Relaxed structures: Pnma BaCO3(101) on Pm-3m SrTiO3(100)

1 cell of BaCO3(101) on 4 of SrTiO3(100), with [010] along [011]; the film is strained by +3.7% and +1.2% in the plane and −0.8% along its normal. The learned potential PET-MAD placed the film on the substrate, for up to three pairs of terminations. DFT then relaxed up to 6 Å on each side of the interface, with the rest of the substrate held and the rest of the film rigid, and the same atoms of each slab alone.

The strained slab of Pnma BaCO3(101) alone (16 Ba, 16 C and 48 O atoms), relaxed in r2SCAN+rVV10:
80
Lattice="3.902 3.902 0 -7.804 7.804 0 0 0 32" pbc="T T F"
O -4.259 7.399 6.528
O -2.659 8.992 6.536
Ba -7.038 7.87 6.811
C -3.849 8.586 6.797
O -0.161 2.574 7.301
O 2.147 4.922 7.251
O -4.689 9.426 7.349
C -1.375 2.216 7.529
Ba -4.069 4.911 7.571
O -2.207 3.053 8.081
O -1.694 6.442 8.383
Ba 0.197 4.553 9.098
C -2.405 7.155 9.176
O -7.019 7.862 9.392
O -3.572 6.742 9.559
O -1.985 8.315 9.57
C -0.001 0.843 10.056
Ba -4.617 9.354 10.096
O 0.421 2.003 10.434
O 2.719 4.346 10.378
O -1.558 4.749 11.33
O 0.028 6.337 11.37
Ba -4.343 5.214 11.702
C -1.118 5.885 11.766
O -3.143 10.232 12.16
O -5.361 7.818 12.287
Ba -1.339 2.169 12.581
O -1.833 6.571 12.581
C -6.546 7.417 12.649
O 0.885 3.86 13.358
O -7.215 8.067 13.534
C 0.214 4.51 14.243
O -4.497 5.365 14.309
Ba -4.989 9.749 14.317
O -0.969 4.106 14.608
O 0.712 5.597 14.733
C -5.212 6.045 15.127
Ba -1.987 6.712 15.19
O -2.487 9.523 15.484
O -4.727 7.138 15.621
O 0.978 2.207 16.365
O 2.643 3.722 16.497
Ba -1.761 2.632 16.79
C 1.464 3.303 16.855
O -0.561 7.65 17.248
O -2.779 5.236 17.375
O 0.749 3.989 17.669
C -3.964 4.835 17.737
Ba -6.561 7.391 17.669
O -4.337 9.082 18.446
O -4.633 5.485 18.622
C -5.007 9.732 19.331
O -1.915 2.783 19.397
Ba -2.407 7.167 19.405
O -6.191 9.328 19.696
O -4.51 10.819 19.821
C -2.63 3.462 20.215
Ba 0.595 4.13 20.278
O 0.095 6.941 20.572
O -2.145 4.556 20.709
O -4.162 7.328 21.544
O -2.559 8.887 21.598
Ba -6.928 7.782 21.885
C -3.74 8.487 21.92
O -0.16 2.582 22.439
O 2.139 4.931 22.406
O -4.528 9.272 22.581
C -1.334 2.182 22.812
Ba -3.936 4.779 22.905
O -2.043 2.895 23.605
O -1.516 6.271 23.962
Ba 0.335 4.414 24.416
C -2.361 7.119 24.48
O -6.85 7.715 24.639
O -3.577 6.762 24.691
O -1.989 8.32 24.735
C 0.116 0.747 25.2
Ba -4.509 9.272 25.155
O 0.529 1.93 25.479
O 2.827 4.241 25.453

The interface (16 Ba, 16 C, 108 O, 20 Sr and 20 Ti atoms), relaxed in r2SCAN+rVV10:
180
Lattice="3.902 3.902 0 -7.804 7.804 0 0 0 51.84" pbc="T T F"
O 0.046 1.98 6.606
O -1.913 3.937 6.6
O 1.989 3.937 6.6
O -3.856 5.881 6.606
O 0.046 5.881 6.606
O -5.815 7.839 6.6
O -1.913 7.839 6.6
O -3.856 9.783 6.606
Ti 1.89 1.905 6.694
Ti -2.012 5.806 6.694
Ti 1.89 5.806 6.694
Ti -2.012 9.708 6.694
Sr -0.035 3.886 8.434
Sr 3.867 3.886 8.434
Sr -3.937 7.787 8.434
Sr -0.035 7.787 8.434
O -1.932 1.957 8.534
O -5.834 5.859 8.534
O -1.932 5.859 8.534
O -5.834 9.761 8.534
Ti 1.908 1.948 10.502
O 0.022 1.952 10.485
O -1.923 3.902 10.485
O 1.979 3.902 10.485
Ti -1.994 5.85 10.502
Ti 1.908 5.85 10.502
O -3.88 5.854 10.485
O 0.022 5.854 10.485
O -5.825 7.804 10.485
O -1.923 7.804 10.485
O -3.88 9.756 10.485
Ti -1.994 9.752 10.502
Sr 0 0 12.424
O -1.951 1.951 12.424
O 1.951 1.951 12.424
Sr -3.902 3.902 12.424
Sr 0 3.902 12.424
O -5.853 5.853 12.424
O -1.951 5.853 12.424
Sr -3.902 7.804 12.424
Ti -1.951 1.951 14.375
O 0 1.951 14.375
Ti 1.951 1.951 14.375
O -1.951 3.902 14.375
O 1.951 3.902 14.375
Ti -5.853 5.853 14.375
O -3.902 5.853 14.375
Ti -1.951 5.853 14.375
O 0 5.853 14.375
O -5.853 7.804 14.375
O -1.951 7.804 14.375
O -3.902 9.755 14.375
Sr 0 0 16.326
O -1.951 1.951 16.326
O 1.951 1.951 16.326
Sr -3.902 3.902 16.326
Sr 0 3.902 16.326
O -5.853 5.853 16.326
O -1.951 5.853 16.326
Sr -3.902 7.804 16.326
Ti -1.951 1.951 18.277
O 0 1.951 18.277
Ti 1.951 1.951 18.277
O -1.951 3.902 18.277
O 1.951 3.902 18.277
Ti -5.853 5.853 18.277
O -3.902 5.853 18.277
Ti -1.951 5.853 18.277
O 0 5.853 18.277
O -5.853 7.804 18.277
O -1.951 7.804 18.277
O -3.902 9.755 18.277
O -1.927 1.938 20.188
Sr -3.912 3.911 20.183
Sr 0.007 3.891 20.176
O -5.848 5.86 20.229
O -1.992 5.887 20.224
Sr -7.79 7.79 20.188
Sr -3.901 7.797 20.203
O -5.852 9.745 20.244
O -1.935 3.919 22.103
O -0.011 5.874 22.103
O 0.02 1.932 22.189
O 1.938 3.892 22.182
Ti -1.937 5.833 22.18
Ti 1.952 5.845 22.186
O -5.833 7.825 22.232
O -1.975 7.795 22.228
Ti -5.83 9.734 22.202
O -3.921 9.786 22.19
O -3.898 5.838 22.257
Ti -1.951 9.73 22.285
Sr 0.039 3.845 23.916
Sr -0.008 0.011 23.951
O -1.986 2.019 24.005
Sr 0.031 7.763 23.957
Sr -3.914 7.766 24.055
O -2.044 9.785 24.123
O -1.845 5.773 24.169
O 1.945 2.006 24.293
C -2.252 2.308 26.453
O -1.022 2.679 26.541
O -3.178 3.242 26.467
O 1.265 4.985 26.477
Ba -1.571 5.525 26.65
O -4.091 6.946 26.587
Ba 1.703 2.405 27.111
O -2.225 8.075 27.053
C -3.481 7.88 27.251
O -7.55 7.867 27.899
O -4.131 8.589 28.109
C -0.4 0.71 28.799
Ba -5.622 6.102 28.809
O 2.356 4.186 29.213
O -0.928 5.346 29.228
O 0.072 1.819 29.276
Ba -2.503 2.896 29.755
C -1.778 6.163 29.756
O -3.017 5.801 29.865
O -1.383 7.316 30.175
O -3.419 10.076 30.995
O -5.727 7.754 31.06
Ba 1.598 2.734 31.37
C -6.883 7.307 31.434
O -1.104 3.85 31.828
O 0.58 5.339 31.956
Ba -3.202 7.493 32.249
O -7.598 7.993 32.249
C -0.605 4.938 32.317
O -4.88 5.282 33.026
O -1.274 5.587 33.202
C -5.551 5.932 33.911
O 1.444 2.885 33.977
Ba -2.95 3.367 33.985
O -2.832 9.43 34.276
O -5.053 7.019 34.401
C 0.729 3.565 34.795
Ba 0.052 0.33 34.858
O -0.448 3.141 35.152
O 1.214 4.658 35.289
O -0.885 7.531 36.033
O -3.122 5.144 36.165
C -4.301 4.725 36.523
Ba -3.624 7.956 36.458
O -6.326 9.072 36.916
O -4.642 10.561 37.044
Ba -0.621 4.911 37.337
O -5.016 5.411 37.337
C 1.977 2.356 37.406
O -2.298 2.7 38.115
O 1.308 3.005 38.29
C -2.969 3.35 38.999
Ba -0.368 0.785 39.074
O -3.778 8.107 39.065
O -0.25 6.848 39.364
O -2.471 4.438 39.489
Ba -5.17 5.552 39.946
C -4.493 8.787 39.883
O -5.67 8.363 40.24
O -4.008 9.88 40.377
O 1.778 4.848 41.212
O -0.52 2.506 41.266
C -1.701 2.106 41.588
Ba -0.987 5.302 41.553
O -3.625 6.353 42.075
O -2.023 7.906 42.107
O -2.489 2.89 42.249
C -3.197 7.506 42.48
Ba 2.005 2.299 42.573
O -3.906 8.22 43.274
O -7.281 7.693 43.63
C -0.322 0.737 44.148
Ba -5.43 5.836 44.085
O -0.91 5.236 44.307
O 0.05 1.938 44.403
O 2.364 4.282 44.359
Ba -2.471 2.891 44.823
C -1.747 6.071 44.868
O -2.938 5.663 45.121
O -1.334 7.254 45.147
